Relaxed structures: PdAl5

In PdAl5, one Al atom in 40 (9-fold site) was replaced by Ga, Cd or Sn. All runs used one cell of 48 atoms, in which the atoms and the lattice relaxed.

PdAl5 (I4/mcm), relaxed in BEEF-vdW (VASP):
{"group": "I4/mcm", "cell": {"a": 6.385, "c": 10.079}, "sites": [["Al", "4c", 0, 0, 0], ["Al", "16l", 0.1494, 0.3506, 0.3605], ["Pd", "4a", 0, 0, 0.25]]}

Ga substituting for Al (9-fold site) in PdAl5 (I4/mcm), 1 in 40, relaxed in r2SCAN (our DFT code):
48
Lattice="6.3699 -6.3699 0 -6.3581 -6.3581 -0.0031 6.3615 -0.0084 -9.9465" pbc="T T T"
Al 6.375 -12.729 -9.947
Al 3.196 -9.55 -9.947
Al 6.367 -6.377 -9.939
Al 3.178 -3.188 -9.939
Ga 7.289 -8.636 -8.609
Al 5.425 -10.5 -8.541
Al 4.131 -7.317 -8.535
Al 10.511 -7.329 -8.537
Al 2.238 -5.423 -8.535
Al 8.596 -5.414 -8.537
Al 5.421 -4.134 -8.546
Al 7.327 -2.228 -8.54
Pd 3.199 -9.55 -7.459
Pd 0.005 -6.356 -7.459
Pd 6.359 -6.352 -7.459
Pd 3.203 -3.196 -7.459
Al 4.135 -11.79 -6.377
Al 5.426 -8.593 -6.375
Al 8.57 -7.355 -6.415
Al 2.23 -7.325 -6.373
Al 4.138 -5.417 -6.376
Al 0.962 -4.129 -6.375
Al 7.323 -4.136 -6.377
Al 5.419 -2.232 -6.377
Al 3.196 -9.551 -4.97
Al 0.004 -6.359 -4.97
Al 6.373 -6.374 -4.976
Al 3.181 -3.182 -4.976
Al 0.964 -10.504 -3.575
Al -0.949 -8.591 -3.575
Al 5.418 -8.6 -3.564
Al 2.236 -7.319 -3.568
Al -2.223 -5.408 -3.564
Al 4.14 -5.415 -3.572
Al 0.955 -4.137 -3.564
Al 2.233 -0.952 -3.578
Pd 3.187 -9.549 -2.479
Pd 0.006 -6.368 -2.479
Pd 6.371 -6.372 -2.489
Pd 3.183 -3.184 -2.489
Al -0.95 -10.505 -1.414
Al 0.947 -8.608 -1.431
Al -2.223 -7.315 -1.403
Al 4.141 -7.319 -1.402
Al -4.13 -5.408 -1.403
Al 2.236 -5.414 -1.402
Al -0.95 -4.135 -1.404
Al 0.959 -2.226 -1.404

Ga substituting for Al (9-fold site) in PdAl5 (I4/mcm), 1 in 40, relaxed in PBEsol (our DFT code):
48
Lattice="6.3429 -6.3429 0 -6.3301 -6.3301 -0.0049 6.3326 -0.0103 -9.974" pbc="T T T"
Al 3.174 -9.51 -9.977
Al 9.508 -9.512 -9.968
Al 0.004 -6.34 -9.977
Al 6.345 -6.35 -9.968
Al 5.397 -10.46 -8.576
Ga 7.261 -8.596 -8.635
Al 4.118 -7.289 -8.569
Al 10.466 -7.3 -8.569
Al 2.225 -5.396 -8.569
Al 8.557 -5.391 -8.569
Al 5.393 -4.122 -8.579
Al 7.295 -2.219 -8.569
Pd 3.184 -9.51 -7.482
Pd 0.005 -6.33 -7.482
Pd 6.332 -6.328 -7.48
Pd 3.187 -3.183 -7.48
Al 4.119 -11.738 -6.388
Al 5.399 -8.556 -6.388
Al 2.219 -7.295 -6.386
Al 8.533 -7.324 -6.425
Al 4.123 -5.391 -6.387
Al 0.959 -4.115 -6.388
Al 7.293 -4.123 -6.388
Al 5.391 -2.222 -6.388
Al 3.181 -9.513 -4.986
Al 0.001 -6.333 -4.986
Al 6.35 -6.347 -4.99
Al 3.167 -3.165 -4.99
Al 0.961 -10.46 -3.593
Al -0.946 -8.553 -3.593
Al 5.392 -8.561 -3.583
Al 2.224 -7.291 -3.588
Al -2.211 -5.382 -3.582
Al 4.126 -5.389 -3.59
Al 0.953 -4.122 -3.583
Al 2.221 -0.951 -3.593
Pd 3.173 -9.508 -2.488
Pd 0.007 -6.341 -2.488
Pd 6.343 -6.345 -2.495
Pd 3.169 -3.171 -2.495
Al -0.95 -10.464 -1.41
Al 0.946 -8.569 -1.424
Al -2.209 -7.286 -1.4
Al 4.125 -7.29 -1.401
Al -4.114 -5.381 -1.4
Al 2.225 -5.389 -1.401
Al -0.95 -4.121 -1.402
Al 0.955 -2.216 -1.401

Ga substituting for Al (9-fold site) in PdAl5 (I4/mcm), 1 in 40, relaxed in BEEF-vdW (VASP):
48
Lattice="6.3963 -6.3963 0 -6.3812 -6.3812 0.0018 6.3902 -0.0062 -10.0797" pbc="T T T"
Al 3.212 -9.583 -10.075
Al 0.012 -6.382 -10.075
Al 6.394 -6.388 -10.073
Al 3.207 -3.201 -10.073
Ga 7.307 -8.684 -8.76
Al 5.429 -10.562 -8.66
Al 10.55 -7.356 -8.668
Al 4.151 -7.341 -8.665
Al 2.254 -5.444 -8.665
Al 8.635 -5.44 -8.668
Al 5.448 -4.147 -8.674
Al 7.354 -2.241 -8.673
Pd 3.212 -9.587 -7.553
Pd 0.008 -6.383 -7.553
Pd 6.386 -6.376 -7.555
Pd 3.218 -3.209 -7.555
Al 8.611 -7.38 -6.476
Al 4.148 -11.843 -6.431
Al 5.452 -8.63 -6.438
Al 2.243 -7.351 -6.44
Al 4.153 -5.442 -6.438
Al 7.351 -4.15 -6.444
Al 0.964 -4.143 -6.438
Al 5.444 -2.244 -6.444
Al 3.212 -9.587 -5.034
Al 0.007 -6.383 -5.034
Al 6.401 -6.396 -5.04
Al 3.198 -3.194 -5.04
Al 0.97 -10.54 -3.637
Al -0.946 -8.625 -3.637
Al 5.447 -8.633 -3.628
Al 2.258 -7.336 -3.637
Al -2.229 -5.427 -3.624
Al 4.163 -5.432 -3.63
Al 0.961 -4.147 -3.628
Al 2.247 -0.951 -3.641
Pd 3.207 -9.584 -2.514
Pd 0.011 -6.387 -2.514
Pd 6.4 -6.393 -2.519
Pd 3.201 -3.195 -2.519
Al -0.942 -10.537 -1.399
Al 0.961 -8.634 -1.45
Al -2.231 -7.337 -1.399
Al 4.158 -7.344 -1.4
Al -4.139 -5.429 -1.399
Al 2.251 -5.437 -1.4
Al -0.943 -4.141 -1.405
Al 0.966 -2.233 -1.404

Ga substituting for Al (9-fold site) in PdAl5 (I4/mcm), 1 in 40, relaxed in HSE06 (our DFT code):
48
Lattice="6.376 -6.376 0 -6.3666 -6.3666 -0.0026 6.3692 -0.0068 -9.9478" pbc="T T T"
Al 6.379 -12.742 -9.948
Al 3.198 -9.561 -9.948
Al 6.371 -6.38 -9.941
Al 3.184 -3.193 -9.941
Ga 7.299 -8.641 -8.606
Al 5.425 -10.515 -8.541
Al 4.137 -7.325 -8.536
Al 10.52 -7.336 -8.538
Al 2.239 -5.427 -8.536
Al 8.604 -5.42 -8.538
Al 5.425 -4.139 -8.546
Al 7.333 -2.231 -8.542
Pd 3.199 -9.56 -7.46
Pd 0.004 -6.365 -7.46
Pd 6.365 -6.358 -7.458
Pd 3.206 -3.199 -7.458
Al 4.139 -11.801 -6.377
Al 5.429 -8.603 -6.376
Al 8.582 -7.358 -6.412
Al 2.231 -7.333 -6.375
Al 4.142 -5.422 -6.376
Al 0.961 -4.135 -6.376
Al 7.331 -4.141 -6.378
Al 5.423 -2.233 -6.378
Al 3.199 -9.562 -4.971
Al 0.002 -6.365 -4.971
Al 6.379 -6.379 -4.975
Al 3.185 -3.185 -4.975
Al 0.964 -10.515 -3.575
Al -0.951 -8.6 -3.575
Al 5.423 -8.608 -3.564
Al 2.238 -7.325 -3.57
Al -2.227 -5.415 -3.564
Al 4.145 -5.419 -3.57
Al 0.956 -4.141 -3.564
Al 2.235 -0.953 -3.577
Pd 3.19 -9.559 -2.481
Pd 0.005 -6.374 -2.481
Pd 6.377 -6.377 -2.488
Pd 3.187 -3.187 -2.488
Al -0.951 -10.515 -1.413
Al 0.95 -8.614 -1.433
Al -2.227 -7.324 -1.403
Al 4.144 -7.327 -1.402
Al -4.136 -5.415 -1.403
Al 2.236 -5.42 -1.402
Al -0.951 -4.139 -1.406
Al 0.961 -2.227 -1.405

Cd substituting for Al (9-fold site) in PdAl5 (I4/mcm), 1 in 40, relaxed in r2SCAN (our DFT code):
48
Lattice="6.4055 -6.4055 0 -6.3643 -6.3643 0.0073 6.3907 -0.0149 -9.9479" pbc="T T T"
Al 9.575 -3.207 -9.94
Al 6.401 -0.033 -9.94
Cd 7.325 -8.689 -8.701
Al 5.345 -10.669 -8.512
Al 10.555 -7.381 -8.529
Al 4.168 -7.341 -8.525
Al 8.632 -5.459 -8.529
Al 2.267 -5.44 -8.525
Al 5.451 -4.157 -8.526
Al 7.349 -2.26 -8.545
Pd 3.211 -9.591 -7.445
Pd 0.017 -6.397 -7.445
Pd 6.374 -6.342 -7.434
Pd 3.266 -3.235 -7.434
Al 5.462 -8.634 -6.391
Al 2.247 -7.361 -6.379
Al 8.608 -7.406 -6.399
Al 4.157 -5.451 -6.354
Al 7.359 -4.156 -6.367
Al 0.975 -4.146 -6.391
Al 5.452 -2.25 -6.367
Al 4.146 -11.868 -6.33
Al 3.241 -9.586 -4.97
Al 0.022 -6.368 -4.97
Al 6.409 -6.403 -4.968
Al 3.205 -3.199 -4.968
Al 0.999 -10.533 -3.559
Al -0.925 -8.61 -3.559
Al 5.473 -8.63 -3.568
Al 2.294 -7.314 -3.595
Al 0.978 -4.135 -3.568
Al 2.253 -0.949 -3.574
Al -2.199 -5.402 -3.549
Al 4.192 -5.416 -3.549
Pd 3.245 -9.578 -2.49
Pd 0.03 -6.363 -2.49
Pd 6.414 -6.391 -2.478
Pd 3.218 -3.194 -2.478
Al 1.012 -8.596 -1.507
Al -0.915 -10.523 -1.354
Al -2.213 -7.321 -1.396
Al 4.173 -7.348 -1.398
Al -4.118 -5.416 -1.396
Al 2.261 -5.436 -1.398
Al -0.913 -4.115 -1.398
Al 0.986 -2.216 -1.406
Al -0.003 -6.341 0.004
Al -3.138 -3.206 0.004

Cd substituting for Al (9-fold site) in PdAl5 (I4/mcm), 1 in 40, relaxed in PBEsol (our DFT code):
48
Lattice="6.369 -6.369 0 -6.332 -6.332 0.0031 6.3529 -0.0161 -9.9879" pbc="T T T"
Al 6.349 -6.332 -9.984
Al 3.222 -3.205 -9.984
Al 9.522 -3.189 -9.981
Al 6.364 -0.031 -9.981
Cd 7.281 -8.641 -8.735
Al 5.322 -10.601 -8.558
Al 4.144 -7.308 -8.572
Al 10.496 -7.346 -8.572
Al 2.246 -5.41 -8.572
Al 8.576 -5.426 -8.572
Al 5.414 -4.139 -8.571
Al 7.307 -2.246 -8.586
Pd 3.19 -9.542 -7.48
Pd 0.012 -6.363 -7.48
Pd 6.334 -6.313 -7.466
Pd 3.241 -3.219 -7.466
Al 4.124 -11.798 -6.354
Al 5.426 -8.584 -6.409
Al 8.553 -7.37 -6.423
Al 2.228 -7.326 -6.401
Al 4.132 -5.422 -6.371
Al 0.97 -4.127 -6.409
Al 7.317 -4.138 -6.386
Al 5.415 -2.237 -6.386
Al 3.216 -9.533 -4.992
Al 6.374 -6.367 -4.988
Al 0.021 -6.338 -4.992
Al 3.187 -3.18 -4.988
Al 0.991 -10.478 -3.586
Al -0.925 -8.562 -3.586
Al 5.436 -8.58 -3.591
Al 2.275 -7.278 -3.618
Al -2.188 -5.372 -3.574
Al 4.171 -5.383 -3.571
Al 0.973 -4.117 -3.591
Al 2.24 -0.945 -3.599
Pd 3.222 -9.526 -2.501
Pd 6.377 -6.356 -2.489
Pd 0.027 -6.331 -2.501
Pd 3.198 -3.176 -2.489
Al 1.003 -8.55 -1.501
Al -0.915 -10.469 -1.361
Al -2.2 -7.286 -1.398
Al 4.15 -7.31 -1.397
Al -4.101 -5.385 -1.398
Al 2.244 -5.403 -1.397
Al -0.915 -4.1 -1.399
Al 0.982 -2.202 -1.407

Cd substituting for Al (9-fold site) in PdAl5 (I4/mcm), 1 in 40, relaxed in BEEF-vdW (VASP):
48
Lattice="6.4231 -6.4231 0 -6.3857 -6.3857 0.0143 6.4156 -0.0075 -10.1001" pbc="T T T"
Al 3.219 -9.584 -10.078
Al 0.051 -6.416 -10.078
Cd 7.315 -8.742 -8.86
Al 5.324 -10.734 -8.65
Al 4.181 -7.355 -8.669
Al 10.586 -7.395 -8.676
Al 2.279 -5.453 -8.669
Al 8.663 -5.472 -8.676
Al 5.473 -4.162 -8.663
Al 7.366 -2.269 -8.695
Pd 3.215 -9.616 -7.552
Pd 0.019 -6.42 -7.552
Pd 6.395 -6.362 -7.544
Pd 3.273 -3.239 -7.544
Al 5.477 -8.662 -6.46
Al 2.253 -7.381 -6.457
Al 8.643 -7.415 -6.472
Al 0.973 -4.157 -6.46
Al 4.157 -11.901 -6.392
Al 4.164 -5.471 -6.423
Al 7.378 -4.164 -6.443
Al 5.471 -2.257 -6.443
Al 3.248 -9.612 -5.04
Al 0.023 -6.387 -5.04
Al 6.431 -6.42 -5.04
Al 3.214 -3.204 -5.04
Al 2.312 -7.323 -3.67
Al 0.998 -10.561 -3.628
Al 5.494 -8.652 -3.637
Al -0.926 -8.636 -3.628
Al -2.205 -5.416 -3.611
Al 4.211 -5.423 -3.613
Al 0.982 -4.141 -3.637
Al 2.27 -0.942 -3.643
Pd 3.26 -9.602 -2.526
Pd 0.033 -6.375 -2.526
Pd 6.436 -6.401 -2.513
Pd 3.233 -3.198 -2.513
Al 1.015 -8.619 -1.542
Al 4.184 -7.36 -1.4
Al -2.219 -7.338 -1.395
Al 2.274 -5.45 -1.4
Al -4.126 -5.431 -1.395
Al -0.904 -4.115 -1.402
Al 0.994 -2.217 -1.417
Al -0.909 -10.543 -1.34
Al -0.006 -6.343 0.004
Al -3.131 -3.218 0.004

Cd substituting for Al (9-fold site) in PdAl5 (I4/mcm), 1 in 40, relaxed in HSE06 (our DFT code):
48
Lattice="6.4108 -6.4108 0 -6.3799 -6.3799 0.0117 6.4046 -0.0063 -9.9425" pbc="T T T"
Al 9.588 -3.199 -9.934
Al 6.417 -0.028 -9.934
Cd 7.334 -8.693 -8.695
Al 5.342 -10.685 -8.494
Al 10.568 -7.387 -8.524
Al 4.172 -7.347 -8.517
Al 8.64 -5.459 -8.524
Al 2.269 -5.444 -8.517
Al 5.455 -4.161 -8.514
Al 7.354 -2.263 -8.539
Pd 3.206 -9.604 -7.439
Pd 0.012 -6.41 -7.439
Pd 6.38 -6.347 -7.427
Pd 3.269 -3.236 -7.427
Al 5.463 -8.643 -6.388
Al 2.247 -7.369 -6.378
Al 8.62 -7.407 -6.393
Al 0.973 -4.153 -6.388
Al 7.368 -4.159 -6.362
Al 5.457 -2.248 -6.362
Al 4.141 -11.886 -6.321
Al 4.161 -5.455 -6.347
Al 3.241 -9.598 -4.967
Al 0.019 -6.375 -4.967
Al 6.415 -6.407 -4.963
Al 3.209 -3.201 -4.963
Al 0.997 -10.549 -3.551
Al -0.932 -8.619 -3.551
Al 5.476 -8.636 -3.566
Al 2.298 -7.319 -3.596
Al 0.98 -4.14 -3.566
Al 2.26 -0.945 -3.569
Al -2.203 -5.408 -3.542
Al 4.197 -5.42 -3.54
Pd 3.248 -9.589 -2.489
Pd 0.027 -6.368 -2.489
Pd 6.422 -6.392 -2.474
Pd 3.225 -3.194 -2.474
Al 1.015 -8.601 -1.514
Al 4.175 -7.356 -1.395
Al -2.22 -7.333 -1.391
Al -4.127 -5.426 -1.391
Al 2.26 -5.441 -1.395
Al -0.911 -4.116 -1.394
Al 0.987 -2.218 -1.41
Al -0.922 -10.538 -1.341
Al -0.012 -6.347 0.005
Al -3.142 -3.217 0.005

Sn substituting for Al (9-fold site) in PdAl5 (I4/mcm), 1 in 40, relaxed in r2SCAN (our DFT code):
48
Lattice="6.3794 -6.3794 0 -6.3675 -6.3675 0.0239 6.3923 0.0129 -10.0226" pbc="T T T"
Al 3.212 -9.526 -9.997
Al 0.043 -6.357 -9.997
Sn 7.274 -8.674 -8.745
Al 5.327 -10.622 -8.579
Al 4.144 -7.307 -8.573
Al 10.548 -7.314 -8.597
Al 2.262 -5.425 -8.573
Al 8.635 -5.4 -8.597
Al 5.466 -4.104 -8.568
Al 7.355 -2.214 -8.608
Pd 3.207 -9.55 -7.484
Pd 0.019 -6.362 -7.484
Pd 6.376 -6.339 -7.5
Pd 3.23 -3.193 -7.5
Al 4.159 -11.789 -6.362
Al 5.409 -8.611 -6.363
Al 2.244 -7.325 -6.399
Al 8.633 -7.316 -6.414
Al 4.151 -5.418 -6.403
Al 0.958 -4.16 -6.363
Al 7.347 -4.133 -6.417
Al 5.437 -2.222 -6.417
Al 3.189 -9.555 -4.981
Al 0.014 -6.38 -4.981
Al 6.389 -6.389 -5.004
Al 3.18 -3.18 -5.004
Al 0.967 -10.529 -3.586
Al -0.96 -8.602 -3.586
Al 5.432 -8.597 -3.578
Al 2.283 -7.286 -3.596
Al -2.218 -5.408 -3.57
Al 4.175 -5.394 -3.586
Al 0.972 -4.137 -3.578
Al 2.247 -0.943 -3.585
Pd 3.203 -9.552 -2.491
Pd 0.017 -6.366 -2.491
Pd 6.39 -6.371 -2.5
Pd 3.198 -3.179 -2.5
Al 0.968 -8.601 -1.548
Al -0.939 -10.508 -1.383
Al -2.218 -7.319 -1.392
Al 4.154 -7.318 -1.403
Al -4.129 -5.408 -1.392
Al 2.251 -5.415 -1.403
Al -0.914 -4.104 -1.445
Al 0.979 -2.211 -1.417
Al -0.034 -6.265 -0.002
Al -3.075 -3.224 -0.002

Sn substituting for Al (9-fold site) in PdAl5 (I4/mcm), 1 in 40, relaxed in PBEsol (our DFT code):
48
Lattice="6.3564 -6.3564 0 -6.3442 -6.3442 0.0236 6.3688 0.0124 -10.0377" pbc="T T T"
Al 3.198 -9.49 -10.012
Al 0.044 -6.337 -10.012
Sn 7.243 -8.648 -8.763
Al 5.297 -10.594 -8.596
Al 4.133 -7.284 -8.594
Al 10.509 -7.295 -8.615
Al 2.25 -5.402 -8.594
Al 8.596 -5.382 -8.615
Al 5.438 -4.097 -8.587
Al 7.325 -2.209 -8.627
Pd 3.193 -9.518 -7.496
Pd 0.017 -6.342 -7.496
Pd 6.351 -6.32 -7.511
Pd 3.215 -3.183 -7.511
Al 4.141 -11.75 -6.363
Al 5.389 -8.577 -6.372
Al 2.233 -7.302 -6.409
Al 8.592 -7.299 -6.423
Al 4.137 -5.398 -6.404
Al 0.958 -4.146 -6.372
Al 7.319 -4.122 -6.421
Al 5.413 -2.215 -6.421
Al 3.175 -9.52 -4.99
Al 0.014 -6.359 -4.99
Al 6.367 -6.363 -5.01
Al 3.172 -3.167 -5.01
Al 0.967 -10.488 -3.595
Al -0.954 -8.567 -3.595
Al 5.412 -8.563 -3.59
Al 2.276 -7.259 -3.612
Al -2.204 -5.382 -3.578
Al 4.166 -5.368 -3.593
Al 0.972 -4.123 -3.59
Al 2.239 -0.939 -3.598
Pd 3.196 -9.515 -2.497
Pd 0.019 -6.339 -2.497
Pd 6.368 -6.345 -2.503
Pd 3.19 -3.166 -2.503
Al 0.975 -8.56 -1.541
Al -0.932 -10.467 -1.374
Al -2.205 -7.293 -1.388
Al 4.142 -7.293 -1.399
Al -4.115 -5.384 -1.388
Al 2.242 -5.393 -1.399
Al -0.909 -4.087 -1.437
Al 0.98 -2.198 -1.414
Al -0.033 -6.246 -0.004
Al -3.067 -3.211 -0.004

Sn substituting for Al (9-fold site) in PdAl5 (I4/mcm), 1 in 40, relaxed in BEEF-vdW (VASP):
48
Lattice="6.4117 -6.4117 0 -6.3934 -6.3934 0.0272 6.4239 0.0122 -10.143" pbc="T T T"
Al 3.227 -9.562 -10.113
Al 0.056 -6.39 -10.113
Sn 7.287 -8.742 -8.882
Al 5.321 -10.708 -8.695
Al 10.595 -7.353 -8.715
Al 4.167 -7.337 -8.691
Al 2.281 -5.45 -8.691
Al 8.676 -5.434 -8.715
Al 5.495 -4.123 -8.683
Al 7.385 -2.233 -8.727
Pd 3.222 -9.594 -7.57
Pd 0.023 -6.396 -7.57
Pd 6.408 -6.371 -7.586
Pd 3.246 -3.209 -7.586
Al 2.26 -7.358 -6.463
Al 8.676 -7.353 -6.472
Al 4.169 -5.448 -6.455
Al 7.378 -4.152 -6.476
Al 5.466 -2.239 -6.476
Al 4.179 -11.85 -6.41
Al 5.445 -8.656 -6.423
Al 0.961 -4.173 -6.423
Al 6.424 -6.42 -5.062
Al 3.197 -3.194 -5.062
Al 3.207 -9.596 -5.04
Al 0.022 -6.41 -5.04
Al 2.309 -7.308 -3.661
Al 0.977 -10.572 -3.644
Al -0.954 -8.641 -3.644
Al 5.467 -8.639 -3.636
Al -2.221 -5.427 -3.623
Al 4.204 -5.413 -3.64
Al 0.979 -4.15 -3.636
Al 2.264 -0.942 -3.643
Pd 3.23 -9.594 -2.522
Pd 0.023 -6.387 -2.522
Pd 6.426 -6.398 -2.527
Pd 3.22 -3.192 -2.527
Al 0.981 -8.637 -1.574
Al -0.932 -10.55 -1.369
Al -2.223 -7.344 -1.388
Al 4.176 -7.348 -1.401
Al -4.138 -5.429 -1.388
Al 2.27 -5.442 -1.401
Al -0.904 -4.11 -1.444
Al 0.988 -2.217 -1.418
Al -0.032 -6.284 -0.003
Al -3.078 -3.237 -0.003

Sn substituting for Al (9-fold site) in PdAl5 (I4/mcm), 1 in 40, relaxed in HSE06 (our DFT code):
48
Lattice="6.383 -6.383 0 -6.3745 -6.3745 0.0252 6.3986 0.0156 -10.0271" pbc="T T T"
Al 3.213 -9.532 -10
Al 0.043 -6.362 -10
Sn 7.285 -8.673 -8.744
Al 5.336 -10.622 -8.579
Al 4.149 -7.313 -8.576
Al 10.554 -7.32 -8.6
Al 2.262 -5.426 -8.576
Al 8.637 -5.404 -8.6
Al 5.468 -4.107 -8.571
Al 7.357 -2.217 -8.613
Pd 3.208 -9.558 -7.488
Pd 0.016 -6.366 -7.488
Pd 6.379 -6.343 -7.503
Pd 3.231 -3.195 -7.503
Al 4.159 -11.799 -6.365
Al 5.413 -8.617 -6.366
Al 2.243 -7.332 -6.406
Al 8.636 -7.321 -6.415
Al 4.152 -5.422 -6.404
Al 0.958 -4.161 -6.366
Al 7.351 -4.135 -6.42
Al 5.439 -2.223 -6.42
Al 3.186 -9.563 -4.983
Al 0.012 -6.388 -4.983
Al 6.392 -6.392 -5.004
Al 3.182 -3.183 -5.004
Al 0.967 -10.536 -3.584
Al -0.961 -8.607 -3.584
Al 5.433 -8.6 -3.58
Al 2.283 -7.291 -3.6
Al -2.221 -5.412 -3.572
Al 4.177 -5.397 -3.585
Al 0.974 -4.142 -3.58
Al 2.249 -0.943 -3.585
Pd 3.205 -9.559 -2.493
Pd 0.016 -6.369 -2.493
Pd 6.394 -6.373 -2.5
Pd 3.202 -3.18 -2.5
Al 0.972 -8.602 -1.544
Al -0.94 -10.515 -1.381
Al -2.22 -7.325 -1.39
Al 4.154 -7.323 -1.402
Al -4.134 -5.412 -1.39
Al 2.251 -5.42 -1.402
Al -0.915 -4.106 -1.449
Al 0.98 -2.212 -1.419
Al -0.038 -6.267 -0.003
Al -3.076 -3.229 -0.003
